Relaxed structures: P63/mmc Ti(10-10) on P4/nmm BaHfN2(001)

6 cells of Ti(10-10) on 5 of BaHfN2(001), with [0001] along [120]; the film is strained by +4.9% and −0.6% in the plane and −2.1% along its normal. The learned potential PET-MAD placed the film on the substrate, for up to three pairs of terminations. DFT then relaxed up to 6 Å on each side of the interface, with the rest of the substrate held and the rest of the film rigid, and the same atoms of each slab alone.

The interface (Ba30Hf30N60Ti60), relaxed in r2SCAN+rVV10:
180
Lattice="4.1228 8.2456 0 -8.2456 4.1228 0 0 0 50.4" pbc="T T F"
Ba 0.004 2.057 7.584
Ba -4.119 6.18 7.584
Ba 0.004 6.18 7.584
Ba -4.119 10.303 7.584
Ba 0.004 10.303 7.584
N -6.191 4.116 7.933
N -2.068 4.116 7.933
N 2.055 4.116 7.933
N -2.068 8.239 7.933
N 2.055 8.239 7.933
Hf -6.185 4.12 9.896
Hf -2.062 4.12 9.896
Hf 2.061 4.12 9.896
Hf -2.062 8.243 9.896
Hf 2.061 8.243 9.896
N -2.06 2.059 10.619
N -4.123 4.122 10.617
N 0 4.122 10.617
N -6.183 6.182 10.619
N -2.06 6.182 10.619
N 2.063 6.182 10.619
N -4.123 8.244 10.617
N 0 8.244 10.617
N 4.123 8.244 10.617
N -2.06 10.305 10.619
Hf -4.122 2.061 11.329
Hf 0.001 2.061 11.329
Hf -4.122 6.184 11.329
Hf 0.001 6.184 11.329
Hf -4.122 10.306 11.329
N -4.123 2.061 13.307
N 0 2.061 13.307
N -4.123 6.184 13.307
N 0 6.184 13.307
N -4.123 10.307 13.307
Ba -6.184 4.123 13.525
Ba -2.061 4.123 13.525
Ba 2.061 4.123 13.525
Ba -2.061 8.246 13.525
Ba 2.061 8.246 13.525
Ba -4.123 2.061 16.056
Ba 0 2.061 16.056
Ba -4.123 6.184 16.056
Ba 0 6.184 16.056
Ba -4.123 10.307 16.056
N -6.184 4.123 16.274
N -2.061 4.123 16.274
N 2.061 4.123 16.274
N -2.061 8.246 16.274
N 2.061 8.246 16.274
Hf -6.184 4.123 18.254
Hf -2.061 4.123 18.254
Hf 2.061 4.123 18.254
Hf -2.061 8.246 18.254
Hf 2.061 8.246 18.254
N 0 0 18.968
N -2.061 2.061 18.968
N -4.123 4.123 18.968
N 0 4.123 18.968
N -6.184 6.184 18.968
N -2.061 6.184 18.968
N 2.061 6.184 18.968
N -4.123 8.246 18.968
N 0 8.246 18.968
N -2.061 10.307 18.968
Hf -4.123 2.061 19.683
Hf 0 2.061 19.683
Hf -4.123 6.184 19.683
Hf 0 6.184 19.683
Hf -4.123 10.307 19.683
N -4.123 2.061 21.663
N 0 2.061 21.663
N -4.123 6.184 21.663
N 0 6.184 21.663
N -4.123 10.307 21.663
Ba -6.184 4.123 21.88
Ba -2.061 4.123 21.88
Ba 2.061 4.123 21.88
Ba -2.061 8.246 21.88
Ba 2.061 8.246 21.88
Ba -4.123 2.061 24.412
Ba 0 2.061 24.412
Ba -4.123 6.184 24.412
Ba 0 6.184 24.412
Ba -4.123 10.307 24.412
N -6.184 4.123 24.63
N -2.061 4.123 24.63
N 2.061 4.123 24.63
N -2.061 8.246 24.63
N 2.061 8.246 24.63
Hf -6.191 4.123 26.597
Hf -2.081 4.13 26.61
Hf 2.069 4.14 26.594
Hf -2.066 8.216 26.592
Hf 2.077 8.239 26.608
N -2.054 10.287 27.247
N -2.067 2.061 27.331
N -0.003 4.149 27.274
N -6.198 6.199 27.277
N -4.122 8.235 27.323
N 0.004 8.212 27.29
N -8.236 4.138 27.37
N -4.144 4.111 27.361
N -2.077 6.17 27.38
N 2.078 6.186 27.369
Hf 0.004 2.134 28.033
Hf -0.023 10.249 28.028
Hf -4.064 10.298 28.04
Hf -4.184 6.175 28.055
Hf 0.011 6.176 28.072
N 0.018 2.272 30.029
N -0.075 10.117 30.014
N -3.927 10.272 30.033
Ba -6.237 4.161 30.094
N -4.301 6.164 30.065
N 0.051 6.201 30.096
Ba -2.154 7.965 30.052
Ba 2.266 8.262 30.146
Ba -6.07 8.464 30.15
Ba -2.269 4.097 30.217
Ti -0.337 9.621 31.906
Ti 0.107 2.673 31.961
Ti -3.506 10.221 32.037
Ti -4.583 6.227 32.098
Ti 0.077 6.251 32.09
Ti 2.702 7.723 32.983
Ti -2.185 4.973 33.208
Ti -2.395 7.769 33.194
Ti -2.213 2.1 33.34
Ti -4.755 3.567 33.332
Ti -7.174 4.728 33.303
Ti -5.734 8.826 33.256
Ti 0.771 8.163 34.608
Ti -0.491 3.946 34.751
Ti -4.068 10.838 34.803
Ti -3.902 5.584 34.891
Ti -6.384 6.809 35.028
Ti -1.519 9.67 34.956
Ti -0.692 1.185 35.406
Ti -1.39 6.822 35.523
Ti -3.982 8.254 35.531
Ti -3.155 2.789 35.612
Ti 1.663 5.548 35.607
Ti -6.045 4.111 35.758
Ti 0.518 3.412 37.348
Ti -2.231 4.786 37.348
Ti -4.979 6.16 37.348
Ti 2.579 7.535 37.348
Ti -0.169 8.909 37.348
Ti -2.918 10.283 37.348
Ti -1.888 2.037 38.086
Ti -4.636 3.412 38.086
Ti -7.385 4.786 38.086
Ti 0.174 6.16 38.086
Ti -2.575 7.534 38.086
Ti -5.324 8.909 38.086
Ti -0.86 4.106 39.841
Ti -3.608 5.48 39.841
Ti -6.357 6.855 39.841
Ti 1.202 8.229 39.841
Ti -1.547 9.603 39.841
Ti -4.295 10.977 39.841
Ti -0.516 1.354 40.537
Ti -3.264 2.728 40.537
Ti -6.013 4.102 40.537
Ti 1.545 5.476 40.537
Ti -1.203 6.851 40.537
Ti -3.952 8.225 40.537
Ti 0.51 3.418 42.178
Ti -2.238 4.792 42.178
Ti -4.987 6.167 42.178
Ti 2.572 7.541 42.178
Ti -0.177 8.915 42.178
Ti -2.926 10.29 42.178
Ti -1.898 2.04 42.881
Ti -4.646 3.415 42.881
Ti -7.395 4.789 42.881
Ti 0.164 6.163 42.881
Ti -2.585 7.537 42.881
Ti -5.333 8.912 42.881

The strained slab of P63/mmc Ti(10-10) alone (Ti60), relaxed in r2SCAN+rVV10:
60
Lattice="4.1228 8.2456 0 -8.2456 4.1228 0 0 0 24" pbc="T T F"
Ti 0.522 3.353 6.759
Ti -2.24 4.734 6.762
Ti -4.979 6.102 6.758
Ti 2.573 7.481 6.762
Ti -0.163 8.848 6.758
Ti -2.923 10.228 6.759
Ti -1.884 1.983 7.474
Ti -4.634 3.354 7.475
Ti -7.382 4.729 7.475
Ti 0.176 6.103 7.474
Ti -2.571 7.479 7.474
Ti -5.32 8.852 7.474
Ti -0.859 4.049 9.172
Ti -3.613 5.427 9.173
Ti -6.357 6.799 9.174
Ti 1.198 8.175 9.174
Ti -1.546 9.547 9.173
Ti -4.296 10.921 9.172
Ti -0.513 1.3 9.857
Ti -3.261 2.677 9.857
Ti -6.011 4.048 9.858
Ti 1.548 5.423 9.857
Ti -1.2 6.796 9.857
Ti -3.948 8.173 9.859
Ti 0.511 3.363 11.629
Ti -2.238 4.737 11.629
Ti -4.986 6.111 11.629
Ti 2.572 7.486 11.629
Ti -0.176 8.86 11.629
Ti -2.925 10.234 11.629
Ti -1.895 1.988 12.368
Ti -4.644 3.363 12.368
Ti -7.392 4.737 12.368
Ti 0.166 6.111 12.368
Ti -2.582 7.485 12.368
Ti -5.331 8.86 12.368
Ti -0.867 4.057 14.122
Ti -3.615 5.431 14.122
Ti -6.364 6.806 14.122
Ti 1.195 8.18 14.122
Ti -1.554 9.554 14.122
Ti -4.303 10.928 14.122
Ti -0.523 1.305 14.819
Ti -3.272 2.679 14.819
Ti -6.02 4.053 14.819
Ti 1.538 5.427 14.819
Ti -1.21 6.802 14.819
Ti -3.959 8.176 14.819
Ti 0.503 3.369 16.459
Ti -2.245 4.743 16.459
Ti -4.994 6.118 16.459
Ti 2.564 7.492 16.459
Ti -0.184 8.866 16.459
Ti -2.933 10.241 16.459
Ti -1.905 1.991 17.163
Ti -4.653 3.365 17.163
Ti -7.402 4.74 17.163
Ti 0.157 6.114 17.163
Ti -2.592 7.488 17.163
Ti -5.34 8.863 17.163
